Relaxed point defects in WP4O12 (I-4)

Each is one defect in a periodic cell, named by the atoms that it adds and removes. Nearby atoms may have rearranged, and its site needn't be the most stable one. Unless it was free, the lattice is the bulk crystal's, which may come from another functional.

W in place of one P atom (O48P15W5, charge -2, atomic moments summing to 2.8 μB), loosely relaxed in r2SCAN:
68
Lattice="-7.2327 7.2327 0 7.2327 7.2327 0 0 7.2327 -7.5588" pbc="T T T"
W 0 21.68 -7.547
O 1.984 11.302 -7.274
O -1.969 17.714 -7.262
O -1.914 10.467 -7.138
O 1.906 18.44 -7.145
O -0.861 19.865 -6.955
O 0.914 9.087 -6.913
O -0.998 12.781 -6.881
P 2.211 9.793 -6.814
P 5.019 12.023 -6.839
O 0.931 16.167 -6.754
P -2.233 12.003 -6.744
P 2.174 16.937 -6.683
O -1.231 7.815 -5.941
O -6.164 13.87 -5.88
O 1.3 13.737 -5.759
O -1.341 15.19 -5.753
O 4.264 12.128 -5.607
O 2.924 9.76 -5.515
O -2.997 11.995 -5.467
O -4.333 9.714 -5.39
P -1.221 8.598 -4.661
P 1.081 5.862 -4.58
O -2.063 9.81 -4.552
O -5.445 11.777 -4.573
P 1.254 13.053 -4.478
P -1.184 15.856 -4.47
O 0.202 9.091 -4.358
O 2.001 11.781 -4.311
O -0.453 5.511 -4.232
O 5.352 9.936 -4.246
O -0.275 12.712 -4.056
O 0.366 16.155 -4.079
W -3.687 10.856 -3.78
O 1.617 6.764 -3.488
O -1.677 7.586 -3.52
O 3.471 8.516 -3.474
W 3.442 10.483 -3.519
O 1.677 14.09 -3.327
O -1.48 14.813 -3.305
W 1.677 8.775 -3.155
P -1.445 6.048 -3.12
O -2.565 12.587 -3.099
O 4.498 12.575 -3.139
O -4.647 9.136 -3.003
P -1.275 13.296 -2.975
P 1.328 15.592 -2.961
O -2.524 10.219 -2.112
O -4.762 11.57 -2.131
O 2.379 11.443 -1.975
O 4.656 10.266 -1.908
O -0.681 6.031 -1.836
O -6.63 8.337 -1.655
O -0.565 13.279 -1.661
O 0.733 8.678 -1.63
P 2.552 5.064 -0.828
P -2.535 9.507 -0.802
O 1.854 6.354 -0.705
O -1.84 8.211 -0.726
O 5.456 8.198 -0.697
P 2.46 12.191 -0.699
O -5.443 6.269 -0.627
P 4.724 9.472 -0.648
O 4.077 5.301 -0.485
W 0.007 7.305 -0.37
O -4.038 9.222 -0.36
O -3.258 5.215 -0.322
O 3.228 9.157 -0.204
